Relaxed point defects in NbZr4Ge3 (I4/mcm)

Each is one defect in a periodic cell, named by the atoms that it adds and removes. Nearby atoms may have rearranged, and its site needn't be the most stable one. Unless it was free, the lattice is the bulk crystal's, which may come from another functional.

One Zr vacancy (Ge18Nb6Zr23), relaxed in r2SCAN:
47
Lattice="0 10.6489 0 5.3244 -5.3244 8.0232 21.2977 0 16.0464" pbc="T T T"
Zr 2.335 0.873 2.66
Zr 3.002 6.192 2.663
Nb 5.323 0.027 4.012
Ge 5.326 5.333 4.029
Zr 6.164 2.997 5.349
Ge 3.629 1.674 5.351
Zr 4.537 7.681 5.467
Nb 5.318 0.026 6.681
Ge 5.362 5.353 6.722
Zr 8.141 -1.046 8.023
Ge 7.04 1.637 8.023
Zr 9.822 2.335 8.023
Zr 7.653 4.416 8.023
Ge 8.982 6.937 8.023
Ge 10.598 -0.024 9.344
Nb 10.674 5.31 9.357
Zr 9.818 -2.336 10.718
Zr 12.963 -0.868 10.679
Zr 11.485 2.32 10.702
Ge 8.964 3.66 10.725
Zr 13.669 4.471 10.68
Ge 12.361 6.991 10.702
Nb 15.971 0.027 12.034
Ge 14.289 -1.665 13.345
Ge 12.371 3.682 13.281
Zr 12.984 0.873 13.387
Ge 17.686 1.666 13.368
Zr 15.142 2.988 13.352
Zr 13.651 6.192 13.383
Zr 16.81 7.644 13.368
Nb 15.998 -0.015 14.712
Ge 15.923 5.3 14.725
Ge 17.684 -1.675 16.046
Zr 18.96 0.841 16.046
Zr 16.816 2.988 16.046
Ge 19.588 3.689 16.046
Zr 18.241 6.204 16.046
Zr 20.469 8.308 16.046
Ge 21.336 0.028 17.348
Nb 21.292 5.351 17.389
Zr 20.51 2.357 18.603
Ge 19.602 -3.65 18.719
Zr 22.138 -2.328 18.721
Ge 23.02 3.682 18.811
Ge 21.299 0.009 20.041
Zr 23.612 -0.868 21.413
Zr 24.318 4.471 21.413

One Nb vacancy (Ge18Nb5Zr24), relaxed in r2SCAN:
47
Lattice="0 10.6489 0 5.3244 -5.3244 8.0232 21.2977 0 16.0464" pbc="T T T"
Zr 2.33 0.849 2.684
Zr 3.021 6.19 2.685
Nb 5.324 0 4.079
Zr 6.188 3.009 5.347
Zr 4.461 7.64 5.347
Ge 3.667 1.657 5.408
Ge 6.982 8.992 5.408
Ge 5.324 5.324 6.689
Nb 5.324 0 6.813
Zr 6.19 -3.021 8.012
Zr 8.346 -0.866 8.012
Ge 6.998 1.674 8.024
Zr 9.8 2.33 8.014
Zr 7.655 4.475 8.014
Ge 8.985 6.988 8.007
Ge 10.649 0 9.36
Nb 10.649 5.324 9.36
Zr 9.8 -2.33 10.707
Zr 12.952 -0.866 10.709
Zr 11.498 2.33 10.707
Ge 8.985 3.661 10.714
Zr 13.643 4.475 10.707
Ge 12.312 6.988 10.714
Ge 10.649 0 12.031
Ge 14.316 -1.657 13.313
Ge 17.631 1.657 13.313
Zr 12.964 0.864 13.373
Zr 15.11 3.009 13.373
Zr 13.658 6.188 13.371
Zr 16.837 7.64 13.373
Nb 15.973 0 14.641
Ge 15.973 5.324 14.713
Ge 17.637 -1.663 16.03
Zr 18.967 0.849 16.037
Zr 16.823 2.994 16.037
Ge 19.624 3.651 16.047
Zr 18.276 6.19 16.036
Zr 20.432 8.346 16.036
Ge 21.298 0 17.384
Ge 19.624 -3.651 18.72
Zr 22.163 -2.303 18.732
Zr 20.432 2.303 18.732
Ge 22.971 3.651 18.72
Nb 21.298 5.324 19.931
Ge 21.298 0 20.055
Zr 23.613 -0.864 21.394
Zr 24.307 4.461 21.397

One Ge vacancy (Ge17Nb6Zr24), relaxed in r2SCAN:
47
Lattice="0 10.6489 0 5.3244 -5.3244 8.0232 21.2977 0 16.0464" pbc="T T T"
Zr 2.32 0.837 2.647
Zr 3.001 6.182 2.684
Ge 5.324 5.324 4.045
Ge 3.648 1.677 5.349
Ge 7.001 8.972 5.349
Zr 6.18 3 5.359
Zr 4.468 7.649 5.359
Nb 5.324 0 6.695
Ge 5.324 5.324 6.781
Zr 8.326 -0.858 8.014
Ge 7.005 1.682 8.024
Zr 9.791 2.323 8.014
Ge 8.967 7.005 8.024
Zr 6.162 -3.005 8.05
Zr 7.644 4.487 8.05
Ge 10.649 0 9.36
Nb 10.649 5.324 9.36
Zr 9.791 -2.323 10.707
Zr 12.972 -0.858 10.707
Zr 11.507 2.323 10.707
Ge 8.967 3.644 10.697
Zr 13.654 4.487 10.671
Ge 12.331 7.005 10.697
Nb 10.649 5.324 12.025
Ge 14.296 -1.677 13.372
Zr 12.974 0.856 13.382
Ge 17.65 1.677 13.372
Zr 15.117 3 13.362
Zr 13.649 6.18 13.362
Zr 16.829 7.649 13.362
Nb 15.973 0 14.719
Ge 15.973 5.324 14.676
Ge 17.655 -1.681 16.047
Zr 16.831 3.001 16.037
Ge 19.617 3.642 16.047
Zr 18.297 6.182 16.037
Zr 18.978 0.837 16.074
Zr 20.461 8.329 16.074
Nb 21.298 5.324 17.384
Ge 19.617 -3.642 18.72
Zr 22.135 -2.32 18.694
Zr 20.461 2.32 18.694
Ge 22.978 3.642 18.72
Ge 21.298 0 19.963
Nb 21.298 5.324 20.049
Zr 23.622 -0.856 21.385
Zr 24.297 4.468 21.405
